Relaxed point defects in NdSb3Se6 (P21/m)

Each is one defect in a periodic cell, named by the atoms that it adds and removes. Nearby atoms may have rearranged, and its site needn't be the most stable one. Unless it was free, the lattice is the bulk crystal's, which may come from another functional.

Na in place of one Nd atom (NaNd5Sb18Se36, charge -2), relaxed in r2SCAN+rVV10:
60
Lattice="12.0259 0 0.2899 0 12.045 0 -3.0856 0 11.6801" pbc="T T T"
Na 2.191 1.017 0.409
Nd 2.168 4.965 0.415
Nd 2.164 9.102 0.414
Se 4.403 7.023 0.733
Se 4.527 3.047 0.781
Se 4.537 10.997 0.786
Se 11.241 1.006 1.615
Se 11.279 4.997 1.602
Se 11.273 9.052 1.606
Sb 6.607 1.007 1.974
Sb 6.63 5.014 1.971
Sb 6.622 9.039 1.962
Se 8.291 3.018 2.611
Se 8.34 7.023 2.609
Se 8.282 11.03 2.609
Se 1.921 7.033 2.698
Se 1.953 3.038 2.799
Se 1.955 11.022 2.796
Sb -0.54 2.998 3.508
Sb -0.562 7.021 3.549
Sb -0.537 11.044 3.513
Sb 2.729 1.007 5.042
Se 5.98 1.017 5.109
Sb 2.706 5.012 5.06
Se 5.959 5.008 5.095
Sb 2.707 9.04 5.065
Se 5.955 9.064 5.089
Se 0.06 1 5.389
Se 0.03 5.042 5.41
Se 0.031 9.005 5.412
Se 8.885 3.014 6.602
Se 8.866 7.042 6.565
Se 8.879 11.057 6.606
Se 2.964 3.02 6.822
Se 2.959 11.033 6.825
Sb 6.209 3.026 6.879
Se 2.967 7.025 6.877
Sb 6.229 7.035 6.868
Sb 6.202 11.041 6.871
Sb 9.517 1.013 8.548
Sb 9.486 4.986 8.491
Sb 9.474 9.077 8.484
Se 6.98 5.041 9.236
Se 6.97 9.019 9.233
Se 0.687 1.007 9.308
Se 6.993 1.003 9.253
Se 0.611 5.003 9.337
Se 0.606 9.058 9.339
Sb 2.258 7.031 9.948
Sb 2.294 3.003 10.003
Sb 2.292 11.056 9.999
Se -2.356 3.045 10.31
Se -2.356 11.033 10.317
Se -2.308 7.03 10.392
Se 4.483 1.008 11.21
Se 4.52 5.047 11.215
Se 4.518 9.015 11.212
Nd 6.779 3.004 11.563
Nd 6.791 7.027 11.578
Nd 6.777 11.046 11.565

Na in place of one Nd atom (NaNd5Sb18Se36), loosely relaxed in r2SCAN+rVV10:
60
Lattice="12.0259 0 0.2899 0 12.045 0 -3.0856 0 11.6801" pbc="T T T"
Nd 2.177 9.083 0.424
Na 2.579 0.922 0.539
Nd 2.155 4.977 0.489
Se 4.569 3.1 0.807
Se 4.421 7.033 0.789
Se 4.593 10.93 0.789
Se 11.421 1.247 1.242
Se 11.283 9.098 1.594
Se 11.251 5.02 1.651
Sb 6.63 5.038 1.939
Sb 6.718 9.097 1.949
Sb 6.611 1.021 1.985
Se 8.3 3.025 2.577
Se 8.368 7.045 2.592
Se 8.401 11.124 2.572
Se 1.913 7.043 2.708
Se 2.029 11.047 2.811
Se 2.002 3.058 2.864
Sb -0.615 7.038 3.395
Sb -0.469 3.072 3.63
Sb -0.396 11.044 3.675
Sb 2.789 1.019 5.074
Se 5.977 0.984 5.095
Sb 2.718 5.024 5.074
Se 5.866 5.02 5.051
Sb 2.763 9.048 5.071
Se 6.029 9.013 5.105
Se -0.013 5.063 5.406
Se 0.051 9.084 5.413
Se 0.122 1.017 5.492
Se 8.806 2.996 6.487
Se 8.832 6.941 6.512
Se 8.923 11.069 6.631
Se 2.967 3.044 6.85
Sb 6.127 3.018 6.834
Se 3.037 11.024 6.844
Sb 6.121 7.006 6.858
Se 2.931 7.062 6.892
Sb 6.188 11.026 6.884
Sb 9.38 5.013 8.21
Sb 9.414 0.943 8.509
Sb 9.509 9.055 8.589
Se 6.894 1.01 9.195
Se 6.985 5.007 9.225
Se 6.966 8.988 9.2
Se 0.644 1.007 9.342
Se 0.572 9.054 9.349
Se 0.501 4.946 9.388
Sb 2.258 3.001 9.989
Sb 2.175 6.994 9.986
Sb 2.272 11.05 9.983
Se -2.366 11 10.253
Se -2.297 7.014 10.397
Se -2.499 2.527 10.904
Se 4.432 0.99 11.2
Se 4.458 5.149 11.167
Se 4.51 9.009 11.178
Nd 6.565 3.073 11.493
Nd 6.742 11.034 11.472
Nd 6.81 7.047 11.566

Na in place of one Nd atom (NaNd5Sb18Se36), relaxed in HSE06:
60
Lattice="12.0259 0 0.2899 0 12.045 0 -3.0856 0 11.6801" pbc="T T T"
Nd 2.18 9.067 0.428
Na 2.593 0.934 0.54
Nd 2.159 4.999 0.489
Se 4.583 3.125 0.798
Se 4.416 7.031 0.777
Se 4.61 10.911 0.777
Se 11.392 1.268 1.213
Se 11.27 5.033 1.624
Se 11.288 9.087 1.567
Sb 6.668 5.046 1.934
Sb 6.753 9.088 1.934
Sb 6.648 1.021 1.96
Se 8.394 11.116 2.545
Se 8.3 3.027 2.56
Se 8.379 7.042 2.563
Se 1.907 7.045 2.665
Se 2.001 3.081 2.819
Se 2.042 11.033 2.761
Sb -0.593 7.039 3.313
Sb -0.43 3.1 3.59
Sb -0.35 11.029 3.62
Sb 2.783 1.023 5.055
Se 6.006 0.982 5.143
Sb 2.703 5.031 5.066
Se 5.892 5.017 5.11
Sb 2.749 9.053 5.068
Se 6.068 9.017 5.157
Se 0.016 5.076 5.334
Se 0.08 9.094 5.34
Se 0.151 1.014 5.398
Se 8.778 3 6.572
Se 8.802 6.923 6.576
Se 8.886 11.065 6.711
Se 2.933 3.042 6.793
Sb 6.138 3.011 6.844
Se 2.888 7.065 6.833
Se 3.009 11.033 6.79
Sb 6.14 7.005 6.861
Sb 6.201 11.028 6.897
Sb 9.33 5.017 8.251
Sb 9.384 0.906 8.56
Sb 9.487 9.059 8.678
Se 6.902 1 9.249
Se 6.971 8.985 9.248
Se 6.974 5.012 9.278
Se 0.658 1 9.35
Se 0.496 4.953 9.413
Se 0.562 9.05 9.377
Sb 2.227 3.006 10.009
Sb 2.137 6.991 10.006
Sb 2.253 11.039 9.999
Se -2.399 10.986 10.28
Se -2.297 7.033 10.415
Se -2.542 2.514 10.937
Se 4.437 0.992 11.202
Se 4.468 5.147 11.189
Se 4.521 9.002 11.191
Nd 6.554 3.07 11.5
Nd 6.724 11.02 11.471
Nd 6.815 7.05 11.564

Na in place of one Nd atom (NaNd5Sb18Se36, charge -2), relaxed in HSE06:
60
Lattice="12.0259 0 0.2899 0 12.045 0 -3.0856 0 11.6801" pbc="T T T"
Na 2.189 1.007 0.401
Nd 2.165 4.98 0.411
Nd 2.161 9.091 0.408
Se 4.398 7.026 0.721
Se 4.539 3.069 0.767
Se 4.55 10.973 0.773
Se 11.212 1.006 1.597
Se 11.287 4.993 1.574
Se 11.282 9.055 1.577
Sb 6.644 1.01 1.952
Sb 6.671 5.025 1.956
Sb 6.668 9.038 1.952
Se 8.298 3.023 2.587
Se 1.919 7.034 2.65
Se 8.35 7.025 2.586
Se 8.291 11.034 2.59
Se 1.957 3.05 2.747
Se 1.957 11.007 2.748
Sb -0.504 2.997 3.433
Sb -0.502 11.037 3.443
Sb -0.521 7.016 3.499
Sb 2.711 1.008 5.019
Sb 2.692 5.018 5.053
Sb 2.693 9.036 5.057
Se 5.986 9.065 5.149
Se 6.016 1.015 5.163
Se 5.99 5.006 5.153
Se 0.083 1.001 5.295
Se 0.052 5.047 5.329
Se 0.052 8.998 5.332
Se 8.847 7.043 6.643
Se 8.861 3.014 6.694
Se 8.857 11.054 6.694
Se 2.926 3.017 6.766
Se 2.923 7.025 6.821
Se 2.921 11.037 6.769
Sb 6.224 3.024 6.893
Sb 6.254 7.034 6.88
Sb 6.22 11.041 6.888
Sb 9.443 9.082 8.543
Sb 9.49 1.013 8.625
Sb 9.45 4.985 8.554
Se 0.697 1.004 9.312
Se 6.998 1.004 9.309
Se 6.978 5.045 9.288
Se 6.975 9.015 9.288
Se 0.599 5.005 9.361
Se 0.596 9.056 9.361
Sb 2.265 3.006 10.016
Sb 2.215 7.03 9.969
Sb 2.265 11.049 10.016
Se -2.383 3.061 10.331
Se -2.386 11.013 10.336
Se -2.32 7.031 10.414
Se 4.487 1.01 11.219
Se 4.529 5.052 11.23
Se 4.528 9.011 11.228
Nd 6.769 3.01 11.566
Nd 6.795 7.026 11.584
Nd 6.766 11.041 11.569
